Relaxed point defects in CaPtGe (Pnma)

Each is one defect in a periodic cell, named by the atoms that it adds and removes. Nearby atoms may have rearranged, and its site needn't be the most stable one. Unless it was free, the lattice is the bulk crystal's, which may come from another functional.

One Ca vacancy (Ca15Ge16Pt16), relaxed in PBEsol:
47
Lattice="-7.0949 0 7.3837 7.0949 -8.7988 0 14.1898 -17.5977 14.7674" pbc="T T T"
Ge 5.897 -9.817 2.997
Ge 8.336 -12.1 4.26
Pt 5.678 -7.699 4.403
Pt -1.378 -3.292 4.363
Ca 3.497 -5.512 5.084
Ca -3.597 -1.087 5.084
Ca 7.031 -9.892 5.921
Ca -0.062 -5.552 6.019
Pt 9.23 -12.099 6.639
Pt 2.198 -7.699 6.697
Ge -2.308 -3.28 6.743
Ge 4.797 -7.699 6.776
Ge 9.384 -14.289 7.959
Ge 2.289 -9.908 7.959
Pt 4.955 -9.894 8.076
Pt -2.211 -5.464 8.065
Ca 7.136 -12.072 8.786
Ca 10.647 -16.498 9.618
Ca 3.604 -12.096 9.634
Pt 8.484 -14.3 10.313
Pt 1.389 -9.897 10.313
Ge -1.198 -5.581 10.381
Ge 5.837 -9.878 10.479
Ge 15.431 -20.895 11.644
Ge 1.195 -7.699 11.575
Pt 5.717 -12.106 11.746
Pt 12.762 -16.498 11.807
Ca 10.57 -14.316 12.479
Ca 3.475 -9.881 12.479
Ca 7.031 -14.305 13.305
Ca 14.128 -18.644 13.403
Pt 16.325 -20.897 14.022
Pt 9.203 -16.498 14.027
Ge 4.786 -12.118 14.127
Ge 11.923 -16.498 14.219
Ge 16.463 -23.096 15.342
Ge 9.368 -18.699 15.342
Pt 11.979 -18.733 15.449
Pt 4.955 -14.303 15.46
Ca 14.23 -20.924 16.169
Ca 7.15 -16.498 16.186
Ca 17.823 -25.297 17.007
Ca 10.699 -20.9 17.018
Pt 15.589 -23.105 17.745
Pt 8.494 -18.689 17.745
Ge 5.837 -14.319 17.862
Ge 15.442 -25.297 19.061
